Relaxed structures: Ba3MoN3

In Ba3MoN3, every Mo atom was replaced by Cr or W. Each began in the structure of Ba3MoN3, and the atoms and the lattice relaxed within its symmetry.

Ba3MoN3 (Cmcm), relaxed in PBEsol (Quantum ESPRESSO):
{"group": "Cmcm", "cell": {"a": 9.167, "b": 11.326, "c": 5.86}, "sites": [["Ba", "4c", 0, 0.1109, 0.75], ["Ba", "8g", 0.2006, 0.3846, 0.75], ["Mo", "4c", 0, 0.2979, 0.25], ["N", "4c", 0, 0.1321, 0.25], ["N", "8g", 0.1814, 0.3715, 0.25]]}

Ba3CrN3 (Cmcm), relaxed in PBEsol (Quantum ESPRESSO):
{"group": "Cmcm", "cell": {"a": 8.96, "b": 11.064, "c": 5.767}, "sites": [["Ba", "4c", 0, 0.1108, 0.25], ["Ba", "8g", 0.1987, 0.3818, 0.25], ["Cr", "4c", 0, 0.2937, 0.75], ["N", "4c", 0, 0.1348, 0.75], ["N", "8g", 0.1729, 0.3634, 0.75]]}

Ba3WN3 (Cmcm), relaxed in PBEsol (Quantum ESPRESSO):
{"group": "Cmcm", "cell": {"a": 9.183, "b": 11.364, "c": 5.877}, "sites": [["Ba", "4c", 0, 0.1101, 0.25], ["Ba", "8g", 0.2006, 0.3851, 0.25], ["N", "4c", 0, 0.1326, 0.75], ["N", "8g", 0.1822, 0.3725, 0.75], ["W", "4c", 0, 0.2984, 0.75]]}
